Relaxed structures: SrPbTeO6

In SrPbTeO6, every Te atom was replaced by S, Se or W. Each began in the structure of SrPbTeO6, and the atoms and the lattice relaxed within its symmetry.

SrPbTeO6 (P312), relaxed in optB86b-vdW (VASP):
{"group": "P312", "cell": {"a": 5.507, "c": 5.278}, "sites": [["O", "6l", 0.3868, 0.0315, 0.7146], ["Pb", "1d", "1/3", "2/3", 0.5], ["Sr", "1a", 0, 0, 0], ["Te", "1f", "2/3", "1/3", 0.5]]}

SrPbSO6 (P312), relaxed in optB86b-vdW (VASP):
{"group": "P312", "cell": {"a": 5.223, "c": 5.166}, "sites": [["O", "6l", 0.4082, 0.0678, 0.6968], ["Pb", "1d", "1/3", "2/3", 0.5], ["S", "1f", "2/3", "1/3", 0.5], ["Sr", "1a", 0, 0, 0]]}

SrPbSeO6 (P312), relaxed in PBEsol (our DFT code):
{"group": "P312", "cell": {"a": 5.31, "c": 5.261}, "sites": [["O", "6l", 0.3971, 0.0493, 0.7046], ["Pb", "1d", "1/3", "2/3", 0.5], ["Se", "1f", "2/3", "1/3", 0.5], ["Sr", "1a", 0, 0, 0]]}

SrPbSeO6 (P312), relaxed in optB86b-vdW (VASP):
{"group": "P312", "cell": {"a": 5.358, "c": 5.255}, "sites": [["O", "6l", 0.397, 0.0484, 0.707], ["Pb", "1d", "1/3", "2/3", 0.5], ["Se", "1f", "2/3", "1/3", 0.5], ["Sr", "1a", 0, 0, 0]]}

SrPbWO6 (P312), relaxed in PBEsol (our DFT code):
{"group": "P312", "cell": {"a": 5.484, "c": 5.207}, "sites": [["O", "6l", 0.3939, 0.033, 0.714], ["Pb", "1d", "1/3", "2/3", 0.5], ["Sr", "1a", 0, 0, 0], ["W", "1f", "2/3", "1/3", 0.5]]}

SrPbWO6 (P312), relaxed in optB86b-vdW (VASP):
{"group": "P312", "cell": {"a": 5.528, "c": 5.188}, "sites": [["O", "6l", 0.3941, 0.0331, 0.7163], ["Pb", "1d", "1/3", "2/3", 0.5], ["Sr", "1a", 0, 0, 0], ["W", "1f", "2/3", "1/3", 0.5]]}

SrPbSeO6 (P312), held on the lattice of SrPbTeO6, relaxed in r2SCAN (our DFT code):
{"group": "P312", "cell": {"a": 5.46, "c": 5.318}, "sites": [["O", "6l", 0.4021, 0.0505, 0.6999], ["Pb", "1d", "1/3", "2/3", 0.5], ["Se", "1f", "2/3", "1/3", 0.5], ["Sr", "1a", 0, 0, 0]]}

SrPbSeO6 (P312), held on the lattice of SrPbTeO6, relaxed in PBEsol (our DFT code):
{"group": "P312", "cell": {"a": 5.463, "c": 5.296}, "sites": [["O", "6l", 0.4015, 0.0503, 0.7023], ["Pb", "1d", "1/3", "2/3", 0.5], ["Se", "1f", "2/3", "1/3", 0.5], ["Sr", "1a", 0, 0, 0]]}

SrPbSeO6 (P312), held on the lattice of SrPbTeO6, relaxed in optB86b-vdW (VASP):
{"group": "P312", "cell": {"a": 5.507, "c": 5.279}, "sites": [["O", "6l", 0.4008, 0.0495, 0.7051], ["Pb", "1d", "1/3", "2/3", 0.5], ["Se", "1f", "2/3", "1/3", 0.5], ["Sr", "1a", 0, 0, 0]]}
